Relaxed structures from a DFT study of one Pt atom on free-standing graphene with a trivacancy

They can include metastable forms and reference structures, such as a clean host or a free molecule. Learned potentials proposed many of the starting structures, and made any amorphous part.

A slab (C69Pt), relaxed in r2SCAN+rVV10:
70
Lattice="14.7285 0 0 -7.3642 12.7552 0 0 0 14" pbc="T T F"
C 4.824 0.146 7.002
C 7.354 0.139 7.003
C 9.884 0.146 7.002
C 2.28 0.192 7
C 12.428 0.192 7
C 7.354 1.55 6.994
C -0.009 1.639 6.982
C 2.397 1.585 6.986
C 4.865 1.553 6.992
C 9.844 1.553 6.993
C 12.312 1.586 6.987
C 6.114 2.247 6.99
C 8.594 2.247 6.991
C -1.21 2.341 6.978
C 1.191 2.342 6.978
C 3.643 2.268 6.985
C 11.066 2.268 6.986
C -1.225 3.746 6.974
C 1.205 3.747 6.973
C 3.653 3.686 6.981
C 6.118 3.655 6.988
C 8.591 3.655 6.989
C 11.056 3.686 6.983
C 7.354 4.349 6.992
C -2.461 4.427 6.98
C 2.441 4.427 6.978
C 4.884 4.368 6.987
C 9.824 4.368 6.989
C -0.01 4.459 6.974
C -2.465 5.84 6.988
C 2.445 5.839 6.986
C 4.886 5.777 6.995
C 7.354 5.758 7.001
C 9.823 5.777 6.997
C -0.01 5.871 6.982
C -3.697 6.524 6.999
C 3.678 6.524 6.997
C 6.117 6.452 7.005
C 8.592 6.452 7.006
C -1.241 6.565 6.99
C 1.221 6.566 6.989
C -3.709 7.944 7.011
C 3.689 7.945 7.008
C 6.117 7.851 7.017
C 8.593 7.851 7.018
C -1.247 7.981 7.003
C 1.228 7.981 7.002
C 7.354 8.483 7.023
C -4.946 8.626 7.019
C 4.927 8.626 7.018
C -2.49 8.676 7.011
C -0.01 8.685 7.007
C 2.47 8.676 7.009
C 7.354 9.855 7.027
C -4.985 10.06 7.022
C -2.512 10.099 7.015
C -0.01 10.101 7.012
C 2.492 10.099 7.014
C 4.966 10.06 7.021
C 6.23 10.665 7.024
C 8.479 10.664 7.024
C -3.76 10.792 7.016
C -1.259 10.796 7.013
C 1.24 10.796 7.012
C 3.74 10.792 7.015
C -3.831 12.219 7.007
C -1.273 12.202 7.007
C 1.253 12.203 7.007
C 3.81 12.219 7.007
Pt 7.355 12.388 7.006

A slab (C69, net moment 1 μB), relaxed in r2SCAN+rVV10:
69
Lattice="14.7285 0 0 -7.3642 12.7552 0 0 0 14" pbc="T T F"
C 4.899 0.159 0.025
C 7.358 0.171 0.017
C 9.816 0.161 0.017
C 2.393 1.413 0.035
C 12.323 1.419 0.031
C -0.005 1.649 0.039
C 4.897 1.572 0.027
C 7.358 1.597 0.021
C 9.821 1.571 0.022
C -1.233 2.235 0.037
C 1.22 2.233 0.039
C 3.637 2.209 0.032
C 11.077 2.212 0.028
C 6.127 2.304 0.025
C 8.587 2.305 0.023
C -1.241 3.678 0.039
C 1.232 3.679 0.039
C 3.665 3.672 0.034
C 6.134 3.731 0.029
C 8.584 3.732 0.028
C 11.052 3.674 0.033
C -2.466 4.403 0.037
C -0.005 4.378 0.039
C 2.453 4.402 0.036
C 4.896 4.426 0.032
C 9.82 4.428 0.032
C 7.358 4.46 0.03
C -2.472 5.834 0.037
C -0.004 5.809 0.036
C 2.463 5.833 0.033
C 4.918 5.878 0.031
C 7.359 5.908 0.032
C 9.801 5.878 0.035
C -1.233 6.524 0.035
C 1.222 6.524 0.032
C -3.7 6.573 0.036
C 3.688 6.573 0.03
C 6.146 6.638 0.031
C 8.571 6.64 0.034
C -1.228 7.945 0.03
C 1.221 7.945 0.026
C -3.703 8.008 0.034
C 3.693 8.006 0.026
C 6.163 8.114 0.03
C 8.557 8.114 0.034
C -2.454 8.664 0.031
C -0.005 8.654 0.024
C 2.443 8.663 0.022
C -4.928 8.772 0.034
C 4.917 8.771 0.026
C 7.359 8.93 0.032
C -2.434 10.078 0.027
C -0.004 10.082 0.019
C 2.427 10.078 0.016
C -4.907 10.204 0.033
C 4.9 10.203 0.023
C 7.361 10.571 0.031
C -3.628 10.784 0.029
C -1.216 10.793 0.021
C 1.206 10.794 0.015
C 3.619 10.785 0.017
C -5.979 11.171 0.033
C 5.975 11.158 0.027
C -3.682 12.185 0.028
C -1.228 12.211 0.02
C 1.218 12.212 0.014
C 3.67 12.187 0.018
C -4.995 12.694 0.032
C 4.976 12.703 0.026
